Relaxed point defects in GeGa2Se2Br2 (R-3m)

Each is one defect in a periodic cell, named by the atoms that it adds and removes. Nearby atoms may have rearranged, and its site needn't be the most stable one. Unless it was free, the lattice is the bulk crystal's, which may come from another functional.

Br in place of one Se atom (Br15Ga14Ge7Se13, charge -1), loosely relaxed in r2SCAN+rVV10:
49
Lattice="-9.5739 3.3165 0 -1.9148 9.9495 0 -1.9148 -1.1055 -14.5312" pbc="T T T"
Br -5.855 7.627 -13.018
Br -5.748 1.042 -12.871
Br -11.502 4.415 -12.895
Br -7.681 4.388 -12.872
Br -3.869 4.388 -12.867
Br -9.616 7.724 -12.859
Br -11.518 11.02 -12.874
Br -4.405 8.724 -10.268
Se -7.582 2.245 -9.638
Se -5.739 5.451 -9.596
Se -7.801 8.862 -9.553
Se -9.563 5.618 -9.536
Se -3.645 2.112 -9.41
Se -11.604 9.138 -9.442
Ga -5.859 7.688 -8.602
Ga -5.686 1.145 -8.472
Ga -7.651 4.419 -8.481
Ga -3.781 4.388 -8.455
Ga -9.755 7.883 -8.426
Ga -1.374 0.629 -8.342
Ga -11.497 11.622 -8.302
Ga -5.646 7.798 -6.162
Ga -1.854 1.128 -6.004
Ga -7.68 4.388 -6.049
Ga -3.806 4.435 -6.041
Ga -9.605 7.783 -6.018
Ga -7.667 11.046 -6.046
Ga -11.348 11.088 -5.941
Se -7.601 6.664 -5.072
Se -3.817 6.675 -4.956
Se -5.738 3.315 -4.932
Se -1.913 3.346 -4.855
Se -5.729 9.933 -4.948
Se -9.511 3.36 -4.761
Se -9.488 9.919 -4.782
Br -3.857 4.333 -1.763
Br -5.771 7.709 -1.77
Br -1.929 1.079 -1.728
Br -7.667 4.414 -1.699
Br -9.586 7.709 -1.705
Br -1.936 7.723 -1.73
Br -7.715 11.055 -1.736
Ge -3.878 6.58 -0.099
Ge -5.798 9.916 -0.09
Ge -1.931 9.922 -0.071
Ge -5.749 3.278 -0.022
Ge -1.944 3.296 -0.029
Ge -7.676 6.614 -0.013
Ge -9.602 9.918 -0.002

Br in place of one Se atom (Br15Ga14Ge7Se13, charge -3), relaxed in r2SCAN+rVV10:
49
Lattice="-9.5739 3.3165 0 -1.9148 9.9495 0 -1.9148 -1.1055 -14.5312" pbc="T T T"
Br -11.519 4.673 -13.092
Br -7.757 4.454 -12.865
Br -3.88 4.454 -12.861
Br -9.573 7.757 -12.88
Br -11.493 10.988 -12.881
Br -5.738 1.118 -12.821
Br -5.786 7.716 -12.84
Br -1.608 -0.445 -10.519
Se -5.746 5.54 -9.571
Se -11.543 8.836 -9.566
Se -7.752 2.232 -9.456
Se -3.919 2.228 -9.492
Se -7.669 8.917 -9.518
Se -9.518 5.712 -9.443
Ga -1.901 1.103 -8.621
Ga -5.286 7.885 -8.456
Ga -5.889 1.098 -8.39
Ga -7.621 4.456 -8.419
Ga -3.874 4.456 -8.443
Ga -9.563 7.953 -8.355
Ga -11.964 11.145 -8.38
Ga -1.852 0.788 -6.192
Ga -7.674 4.357 -5.986
Ga -3.816 4.387 -6.017
Ga -5.813 7.453 -6.033
Ga -11.267 10.684 -6.038
Ga -7.637 10.919 -5.963
Ga -9.491 7.703 -5.923
Se -1.894 3.104 -5.095
Se -9.558 3.11 -4.967
Se -5.731 3.219 -4.907
Se -5.667 9.829 -4.94
Se -3.766 6.464 -4.755
Se -7.758 6.436 -4.678
Se -9.357 9.776 -4.576
Br -3.976 4.476 -1.76
Br -9.64 7.781 -1.786
Br -5.684 7.856 -1.773
Br -1.891 1.146 -1.731
Br -7.701 4.385 -1.713
Br -1.943 7.795 -1.689
Br -7.647 11.085 -1.691
Ge -7.671 6.707 -0.169
Ge -1.959 3.391 -0.119
Ge -0.01 0.009 -0.032
Ge -5.736 3.323 0
Ge -3.899 6.658 -0.009
Ge -9.593 9.959 -0.006
Ge -5.737 9.999 -0.001

Br in place of one Se atom (Br15Ga14Ge7Se13, charge -2, atomic moments summing to 0.6 μB), relaxed in r2SCAN+rVV10:
49
Lattice="-9.5739 3.3165 0 -1.9148 9.9495 0 -1.9148 -1.1055 -14.5312" pbc="T T T"
Br -11.524 4.627 -13.045
Br -7.735 4.46 -12.866
Br -3.871 4.463 -12.866
Br -9.584 7.771 -12.875
Br -5.779 7.755 -12.854
Br -11.504 11.026 -12.882
Br -5.755 1.139 -12.835
Br -1.669 -0.474 -10.391
Se -5.753 5.426 -9.588
Se -3.893 2.224 -9.529
Se -9.479 5.674 -9.509
Se -11.487 8.8 -9.544
Se -7.472 8.845 -9.472
Se -7.799 2.121 -9.411
Ga -1.872 1.184 -8.608
Ga -5.829 1.068 -8.413
Ga -7.643 4.36 -8.436
Ga -3.843 4.406 -8.447
Ga -5.228 7.603 -8.403
Ga -9.443 7.879 -8.403
Ga -12.044 10.965 -8.371
Ga -1.872 0.888 -6.174
Ga -7.67 4.375 -6.005
Ga -3.832 4.405 -6.023
Ga -5.799 7.54 -6.005
Ga -9.506 7.719 -5.979
Ga -11.405 10.831 -6.001
Ga -7.648 10.969 -5.991
Se -1.899 3.163 -5.074
Se -9.585 3.189 -4.943
Se -5.74 3.248 -4.902
Se -5.69 9.863 -4.949
Se -7.737 6.503 -4.752
Se -3.82 6.497 -4.759
Se -9.458 9.84 -4.706
Br -9.623 7.788 -1.772
Br -5.709 7.846 -1.75
Br -1.907 1.154 -1.733
Br -7.693 4.422 -1.718
Br -3.941 4.485 -1.743
Br -1.942 7.802 -1.692
Br -7.658 11.099 -1.699
Ge -0.02 0.031 -0.056
Ge -1.951 3.393 -0.098
Ge -7.68 6.705 -0.128
Ge -5.742 3.34 -0.004
Ge -3.889 6.671 -0.006
Ge -9.592 9.982 -0.003
Ge -5.752 10.006 -0.005

Ge in place of one Ga atom (Br32Ga31Ge17Se32, charge +1), relaxed in r2SCAN+rVV10:
112
Lattice="-15.3183 0 0 -7.6592 -13.266 0 -7.6592 4.422 14.5312" pbc="T T T"
Ge -17.235 -9.951 0
Ge -13.405 -9.95 0
Ge -9.575 -9.949 0.002
Ge -5.746 -9.95 0.001
Ge -15.32 -6.634 0
Ge -11.489 -6.633 0
Ge -3.833 -6.633 0
Ge -13.404 -3.316 0.001
Ge -1.917 -3.317 0.002
Ge -11.491 -0.002 0
Ge -7.661 -0.002 0
Ge -3.832 -0.001 0.002
Ge -0.001 0 0.001
Br -19.15 -11.054 1.696
Br -15.321 -11.055 1.694
Br -11.492 -11.054 1.696
Br -7.66 -11.054 1.696
Br -17.236 -7.738 1.694
Br -13.406 -7.738 1.695
Br -9.573 -7.735 1.702
Br -5.75 -7.735 1.701
Br -15.32 -4.423 1.695
Br -11.487 -4.42 1.702
Br -7.662 -4.422 1.697
Br -3.837 -4.42 1.701
Br -13.405 -1.104 1.696
Br -9.576 -1.109 1.702
Br -5.748 -1.109 1.701
Br -1.917 -1.105 1.696
Se -21.083 -9.955 4.917
Se -17.25 -9.955 4.919
Se -13.421 -9.956 4.923
Se -9.587 -9.954 4.914
Se -19.157 -6.646 4.923
Se -15.334 -6.639 4.923
Se -11.511 -6.644 4.913
Se -17.254 -3.319 4.918
Se -13.416 -3.32 4.914
Se -15.334 -0.006 4.921
Se -11.511 -0.007 4.916
Se -7.682 0.005 4.924
Se -3.848 -0.011 4.92
Se -7.683 -6.59 4.976
Se -9.554 -3.348 4.975
Se -5.805 -3.345 4.976
Ga -22.995 -11.063 6.055
Ga -19.159 -11.055 6.055
Ga -11.511 -11.057 6.052
Ga -15.338 -11.044 6.058
Ga -21.04 -7.767 6.066
Ga -17.236 -7.753 6.056
Ga -13.429 -7.75 6.054
Ga -9.639 -7.769 6.067
Ga -19.126 -4.456 6.066
Ga -11.549 -4.459 6.066
Ga -15.334 -4.433 6.052
Ge -7.679 -4.426 6.116
Ga -17.249 -1.109 6.055
Ga -13.424 -1.112 6.055
Ga -9.596 -1.062 6.067
Ga -5.77 -1.062 6.068
Ga -24.907 -7.774 8.486
Ga -21.078 -7.773 8.484
Ga -17.244 -7.742 8.48
Ga -13.421 -7.741 8.478
Ga -19.135 -4.406 8.484
Ga -15.34 -4.419 8.48
Ga -11.535 -4.405 8.485
Ga -21.05 -1.088 8.486
Ga -17.245 -1.106 8.48
Ga -13.425 -1.101 8.481
Ga -9.62 -1.089 8.486
Ga -19.16 2.202 8.48
Ga -15.331 2.202 8.479
Ga -11.508 2.208 8.484
Ga -7.674 2.214 8.482
Ga -22.994 -4.42 8.607
Se -26.826 -8.851 9.61
Se -22.991 -8.851 9.617
Se -19.161 -8.845 9.616
Se -15.332 -8.844 9.613
Se -24.922 -5.534 9.586
Se -21.064 -5.537 9.588
Se -17.25 -5.533 9.616
Se -13.426 -5.529 9.611
Se -22.995 -2.192 9.592
Se -19.163 -2.211 9.619
Se -15.334 -2.211 9.607
Se -11.511 -2.207 9.62
Se -21.081 1.108 9.618
Se -17.246 1.103 9.607
Se -13.42 1.105 9.613
Se -9.589 1.108 9.617
Br -28.721 -7.739 12.838
Br -24.892 -7.743 12.833
Br -21.068 -7.743 12.833
Br -17.237 -7.739 12.839
Br -26.809 -4.421 12.833
Br -22.98 -4.425 12.829
Br -19.149 -4.421 12.834
Br -15.32 -4.424 12.834
Br -24.898 -1.109 12.833
Br -21.061 -1.109 12.834
Br -17.234 -1.107 12.832
Br -13.407 -1.107 12.832
Br -22.979 2.207 12.839
Br -19.149 2.209 12.834
Br -15.321 2.208 12.831
Br -11.492 2.209 12.835
Ge -15.321 -2.212 14.527
Ge -17.235 1.105 14.528
Ge -13.406 1.105 14.527

Ga in place of one Ge atom (Br32Ga33Ge15Se32, charge +1), relaxed in r2SCAN+rVV10:
112
Lattice="-15.3183 0 0 -7.6592 -13.266 0 -7.6592 4.422 14.5312" pbc="T T T"
Ge -19.098 -13.26 0.002
Ge -17.223 -9.941 0.001
Ge -13.417 -9.944 0.002
Ge -15.32 -6.645 0.003
Ge -17.255 -3.363 0.004
Ge -13.371 -3.361 0.004
Br -7.668 -11.249 1.571
Br -13.569 -0.998 1.581
Br -1.749 -1.017 1.58
Br -15.32 -11.052 1.685
Br -11.498 -11.051 1.682
Br -19.143 -11.041 1.686
Br -9.575 -7.771 1.69
Br -5.747 -7.754 1.695
Br -17.232 -7.732 1.686
Br -13.402 -7.738 1.685
Br -15.315 -4.431 1.692
Br -11.5 -4.414 1.7
Br -7.66 -4.42 1.699
Br -3.802 -4.404 1.696
Br -9.6 -1.088 1.696
Br -5.726 -1.093 1.695
Se -21.067 -9.954 4.927
Se -17.234 -9.951 4.927
Se -13.405 -9.952 4.926
Se -9.572 -9.953 4.928
Se -19.151 -6.634 4.923
Se -15.319 -6.636 4.927
Se -11.487 -6.633 4.923
Se -7.661 -6.635 4.93
Se -17.234 -3.313 4.927
Se -13.405 -3.314 4.927
Se -9.575 -3.317 4.931
Se -5.745 -3.319 4.931
Se -15.319 -0.001 4.931
Se -11.493 -0.003 4.927
Se -7.66 -0.006 4.923
Se -3.827 -0.003 4.927
Ga -15.32 -11.061 6.049
Ga -17.237 -7.739 6.05
Ga -13.402 -7.74 6.05
Ga -22.98 -11.058 6.059
Ga -19.149 -11.057 6.052
Ga -11.491 -11.057 6.053
Ga -21.064 -7.742 6.053
Ga -9.577 -7.741 6.054
Ga -19.148 -4.425 6.053
Ga -15.32 -4.425 6.052
Ga -11.492 -4.425 6.053
Ga -7.661 -4.424 6.054
Ga -17.234 -1.105 6.058
Ga -13.407 -1.106 6.058
Ga -9.576 -1.105 6.054
Ga -5.746 -1.106 6.053
Ga -24.891 -7.738 8.477
Ga -21.061 -7.739 8.476
Ga -17.23 -7.738 8.472
Ga -13.403 -7.738 8.472
Ga -22.976 -4.421 8.476
Ga -19.145 -4.419 8.477
Ga -15.317 -4.419 8.479
Ga -11.488 -4.419 8.477
Ga -21.06 -1.103 8.477
Ga -17.234 -1.104 8.481
Ga -13.4 -1.105 8.481
Ga -9.573 -1.103 8.478
Ga -19.145 2.213 8.478
Ga -15.316 2.217 8.481
Ga -11.487 2.213 8.478
Ga -7.657 2.214 8.471
Se -26.809 -8.841 9.603
Se -22.976 -8.838 9.607
Se -19.143 -8.84 9.603
Se -15.317 -8.843 9.599
Se -24.892 -5.525 9.6
Se -21.061 -5.526 9.599
Se -17.232 -5.53 9.603
Se -13.403 -5.53 9.603
Se -22.976 -2.209 9.6
Se -19.15 -2.211 9.607
Se -15.318 -2.208 9.603
Se -11.485 -2.21 9.607
Se -21.065 1.109 9.602
Se -17.232 1.108 9.604
Se -13.403 1.107 9.603
Se -9.57 1.11 9.602
Br -21.037 -7.756 12.831
Br -24.912 -7.748 12.832
Br -26.836 -4.438 12.832
Br -22.978 -4.423 12.827
Br -19.136 -4.431 12.826
Br -15.322 -4.411 12.833
Br -24.891 -1.09 12.831
Br -21.063 -1.072 12.834
Br -17.236 -1.105 12.841
Br -13.406 -1.11 12.841
Br -19.139 2.209 12.842
Br -15.318 2.209 12.842
Br -11.495 2.198 12.84
Br -28.888 -7.826 12.946
Br -17.067 -7.847 12.944
Br -22.969 2.404 12.956
Ga -15.319 -8.843 14.529
Ge -17.267 -5.482 14.519
Ge -13.382 -5.479 14.523
Ge -19.149 -2.21 14.529
Ge -15.319 -2.197 14.523
Ge -11.49 -2.21 14.529
Ge -17.221 1.101 14.524
Ge -13.415 1.099 14.526
Ge -15.32 4.422 14.529
Ge -11.54 4.417 14.523
